Relaxed structures: F-43m CdSe(110) on Fd-3m Si(110)

3 cells of CdSe(110) on 4 of Si(110), with [1-1-2] along [1-10]; the film is strained by +2.6% and +2.6% in the plane and −2.5% along its normal. The learned potential PET-MAD placed the film on the substrate, for up to three pairs of terminations. DFT then relaxed up to 6 Å on each side of the interface, with the rest of the substrate held and the rest of the film rigid, and the same atoms of each slab alone.

The interface (33 Cd, 8 H, 33 Se and 96 Si atoms), relaxed in r2SCAN+rVV10:
170
Lattice="7.6806 0 0 0 10.862 0 0 0 60.48" pbc="T T F"
H 0.008 2.223 7.438
H 3.848 2.223 7.438
H 1.932 4.58 7.438
H 5.772 4.58 7.438
H 0.008 7.654 7.438
H 3.848 7.654 7.438
H 1.932 10.011 7.438
H 5.772 10.011 7.438
Si 1.927 0.02 8.653
Si 5.768 0.02 8.653
Si 0.008 1.355 8.654
Si 3.849 1.355 8.654
Si 1.927 5.451 8.653
Si 5.768 5.451 8.653
Si 0.008 6.786 8.654
Si 3.849 6.786 8.654
Si 0.006 2.723 10.554
Si 3.846 2.723 10.554
Si 1.927 4.077 10.552
Si 5.767 4.077 10.552
Si 0.006 8.154 10.554
Si 3.846 8.154 10.554
Si 1.927 9.508 10.552
Si 5.767 9.508 10.552
Si 1.922 0.004 12.468
Si 5.763 0.004 12.468
Si 0.004 1.359 12.466
Si 3.844 1.359 12.466
Si 1.922 5.435 12.468
Si 5.763 5.435 12.468
Si 0.004 6.79 12.466
Si 3.844 6.79 12.466
Si 0 2.716 14.381
Si 3.84 2.716 14.381
Si 1.92 4.073 14.381
Si 5.76 4.073 14.381
Si 0 8.146 14.381
Si 3.84 8.146 14.381
Si 1.92 9.504 14.381
Si 5.76 9.504 14.381
Si 1.92 0 16.301
Si 5.76 0 16.301
Si 0 1.358 16.301
Si 3.84 1.358 16.301
Si 1.92 5.431 16.301
Si 5.76 5.431 16.301
Si 0 6.789 16.301
Si 3.84 6.789 16.301
Si 0 2.716 18.221
Si 3.84 2.716 18.221
Si 1.92 4.073 18.221
Si 5.76 4.073 18.221
Si 0 8.146 18.221
Si 3.84 8.146 18.221
Si 1.92 9.504 18.221
Si 5.76 9.504 18.221
Si 1.92 0 20.141
Si 5.76 0 20.141
Si 0 1.358 20.141
Si 3.84 1.358 20.141
Si 1.92 5.431 20.141
Si 5.76 5.431 20.141
Si 0 6.789 20.141
Si 3.84 6.789 20.141
Si 0 2.716 22.061
Si 3.84 2.716 22.061
Si 1.92 4.073 22.061
Si 5.76 4.073 22.061
Si 0 8.146 22.061
Si 3.84 8.146 22.061
Si 1.92 9.504 22.061
Si 5.76 9.504 22.061
Si 1.92 0 23.982
Si 5.76 0 23.982
Si 0 1.358 23.982
Si 3.84 1.358 23.982
Si 1.92 5.431 23.982
Si 5.76 5.431 23.982
Si 0 6.789 23.982
Si 3.84 6.789 23.982
Si 0.014 2.762 25.88
Si 3.86 2.78 25.869
Si 1.93 4.122 25.916
Si 3.826 8.117 25.915
Si 7.651 8.073 25.949
Si 1.881 9.442 25.876
Si 5.757 9.456 25.866
Si 5.786 4.14 25.977
Si 3.842 1.259 27.634
Si 1.888 0.013 27.716
Si 5.805 10.846 27.72
Si 7.646 1.404 27.763
Si 1.933 5.437 27.878
Si 3.842 6.845 27.9
Si 5.718 5.437 28.018
Si 0.033 6.82 27.991
Si 3.567 2.442 29.584
Si 1.768 3.915 29.661
Si 2.215 9.702 29.724
Si 5.886 9.716 29.75
Si 7.53 2.582 29.792
Si 5.527 3.799 29.823
Si 4.039 8.254 29.784
Si 0.165 8.441 29.794
Se 2.751 0.723 31.217
Cd 6.79 0.676 31.328
Se 7.676 7.206 31.758
Cd 2.012 4.88 31.903
Cd 4.896 7.149 31.872
Se 4.967 4.492 32.027
Cd 3.962 0.173 33.693
Se 6.439 1.098 33.926
Cd 6.573 3.744 33.997
Cd 1.315 7.636 34.032
Se 3.84 8.388 33.997
Se 1.238 4.907 34.34
Se 2.646 1.065 35.911
Se 5.161 4.756 36.045
Cd 0.111 0.24 36.058
Cd 2.734 3.704 36.149
Cd 5.175 7.42 36.069
Se 7.64 8.451 36.113
Cd 3.914 0.205 38.15
Se 6.426 1.143 38.149
Cd 6.474 3.826 38.15
Se 1.305 4.764 38.149
Cd 1.354 7.447 38.15
Se 3.865 8.385 38.149
Cd 0.074 0.205 40.257
Se 2.585 1.143 40.256
Cd 2.634 3.826 40.257
Se 5.145 4.764 40.256
Cd 5.194 7.447 40.257
Se 0.025 8.385 40.256
Cd 3.914 0.205 42.365
Se 6.426 1.143 42.364
Cd 6.474 3.826 42.365
Se 1.305 4.764 42.364
Cd 1.354 7.447 42.365
Se 3.865 8.385 42.364
Cd 0.074 0.205 44.472
Se 2.585 1.143 44.471
Cd 2.634 3.826 44.472
Se 5.145 4.764 44.471
Cd 5.194 7.447 44.472
Se 0.025 8.385 44.471
Cd 3.914 0.205 46.58
Se 6.426 1.143 46.579
Cd 6.474 3.826 46.58
Se 1.305 4.764 46.579
Cd 1.354 7.447 46.58
Se 3.865 8.385 46.579
Cd 0.106 0.186 48.635
Cd 2.666 3.806 48.635
Cd 5.226 7.427 48.635
Se 2.618 1.123 48.713
Se 5.178 4.743 48.713
Se 0.058 8.364 48.713
Se 6.449 1.125 50.76
Se 1.329 4.745 50.76
Se 3.889 8.366 50.76
Cd 3.942 0.185 50.888
Cd 6.502 3.806 50.888
Cd 1.382 7.426 50.888
Cd 3.028 3.543 52.342
Cd 5.588 7.164 52.342
Cd 0.468 10.785 52.342
Se 2.707 1.055 53.037
Se 5.268 4.675 53.037
Se 0.147 8.296 53.037

The strained slab of F-43m CdSe(110) alone (33 Cd and 33 Se atoms), relaxed in r2SCAN+rVV10:
66
Lattice="7.6806 0 0 0 10.862 0 0 0 34.56" pbc="T T F"
Se 2.69 1.07 6.612
Se 5.249 4.69 6.61
Se 0.129 8.312 6.614
Cd 3.01 3.559 7.303
Cd 5.572 7.175 7.306
Cd 0.451 10.8 7.306
Cd 3.923 0.196 8.756
Cd 6.483 3.819 8.756
Cd 1.365 7.434 8.758
Se 6.428 1.14 8.887
Se 1.307 4.758 8.886
Se 3.868 8.379 8.885
Se 2.597 1.135 10.928
Se 5.157 4.756 10.927
Se 0.038 8.376 10.926
Cd 0.086 0.197 11.009
Cd 2.647 3.818 11.009
Cd 5.209 7.439 11.006
Cd 3.892 0.217 13.063
Se 6.403 1.155 13.062
Cd 6.452 3.837 13.063
Se 1.283 4.776 13.062
Cd 1.332 7.458 13.063
Se 3.843 8.396 13.062
Cd 0.051 0.217 15.171
Se 2.563 1.155 15.169
Cd 2.612 3.837 15.171
Se 5.123 4.776 15.169
Cd 5.172 7.458 15.171
Se 0.003 8.396 15.169
Cd 3.892 0.217 17.278
Se 6.403 1.155 17.277
Cd 6.452 3.837 17.278
Se 1.283 4.776 17.277
Cd 1.332 7.458 17.278
Se 3.843 8.396 17.277
Cd 0.051 0.217 19.386
Se 2.563 1.155 19.385
Cd 2.612 3.837 19.386
Se 5.123 4.776 19.385
Cd 5.172 7.458 19.386
Se 0.003 8.396 19.385
Cd 3.892 0.217 21.493
Se 6.403 1.155 21.492
Cd 6.452 3.837 21.493
Se 1.283 4.776 21.492
Cd 1.332 7.458 21.493
Se 3.843 8.396 21.492
Cd 0.084 0.197 23.548
Cd 2.644 3.818 23.548
Cd 5.204 7.438 23.548
Se 2.596 1.134 23.626
Se 5.156 4.755 23.626
Se 0.036 8.376 23.626
Se 6.427 1.136 25.673
Se 1.307 4.757 25.673
Se 3.867 8.377 25.673
Cd 3.92 0.196 25.801
Cd 6.48 3.817 25.801
Cd 1.359 7.438 25.801
Cd 3.006 3.555 27.255
Cd 5.566 7.175 27.255
Cd 0.445 10.796 27.255
Se 2.685 1.066 27.95
Se 5.245 4.687 27.95
Se 0.125 8.307 27.95
